Relaxed surfaces of SmRh2Zn3 (P6/mmm)

Miller indices refer to the conventional cell with roughly a = 5.3 Å, c = 4.2 Å. A slab's termination, or an adsorbate's site, needn't be the most stable one. Unless it was free, the lattice is the bulk crystal's, which may come from another functional.

A (0001) slab (4 Rh, 2 Sm and 6 Zn atoms), relaxed in RPBE with the first 6 atoms held:
12
Lattice="5.4255 0 0 -2.7128 4.6987 0 0 0 21.7504" pbc="T T F"
Sm 0 0 6.344
Rh 2.713 1.566 6.537
Rh 0 3.132 6.537
Zn 2.713 0 8.577
Zn -1.356 2.349 8.577
Zn 1.356 2.349 8.577
Sm 0 0 10.742
Rh 2.713 1.566 10.677
Rh 0 3.132 10.677
Zn 2.713 0 12.73
Zn -1.356 2.349 12.73
Zn 1.356 2.349 12.73

A (0001) slab with O added as an adsorbate (1 O, 4 Rh, 2 Sm and 6 Zn atoms), relaxed in RPBE with the first 6 atoms held:
13
Lattice="5.4255 0 0 -2.7128 4.6987 0 0 0 21.7504" pbc="T T F"
Zn 2.713 0 6.53
Zn -1.356 2.349 6.53
Zn 1.356 2.349 6.53
Sm 0 0 8.577
Rh 2.713 1.566 8.577
Rh 0 3.132 8.577
Zn -1.357 2.351 10.646
Zn 1.358 2.326 10.697
Zn 0.02 4.686 10.697
Rh 2.797 1.524 12.728
Rh -0.006 3.038 12.728
Sm -2.673 4.63 13.101
O -0.957 1.657 13.967

A (0001) slab with O added as an adsorbate (1 O, 4 Rh, 2 Sm and 6 Zn atoms), relaxed in RPBE with the first 6 atoms held:
13
Lattice="5.4255 0 0 -2.7128 4.6987 0 0 0 21.7504" pbc="T T F"
Zn 2.713 0 6.53
Zn -1.356 2.349 6.53
Zn 1.356 2.349 6.53
Sm 0 0 8.577
Rh 2.713 1.566 8.577
Rh 0 3.132 8.577
Zn -1.356 2.349 10.644
Zn 2.713 0 10.692
Zn 1.356 2.349 10.692
Rh 2.738 1.581 12.721
Rh -0.025 3.118 12.721
Sm 0 0 13.32
O -1.356 2.349 14.058

A (0001) slab (4 Rh, 2 Sm and 6 Zn atoms), relaxed in RPBE with the first 6 atoms held:
12
Lattice="5.4255 0 0 -2.7128 4.6987 0 0 0 21.7504" pbc="T T F"
Zn 2.713 0 6.53
Zn -1.356 2.349 6.53
Zn 1.356 2.349 6.53
Sm 0 0 8.577
Rh 2.713 1.566 8.577
Rh 0 3.132 8.577
Zn 1.358 2.344 10.691
Zn -1.359 2.354 10.674
Zn 0.004 4.694 10.691
Rh 2.741 1.567 12.727
Rh -0.015 3.108 12.727
Sm -2.708 4.69 12.901
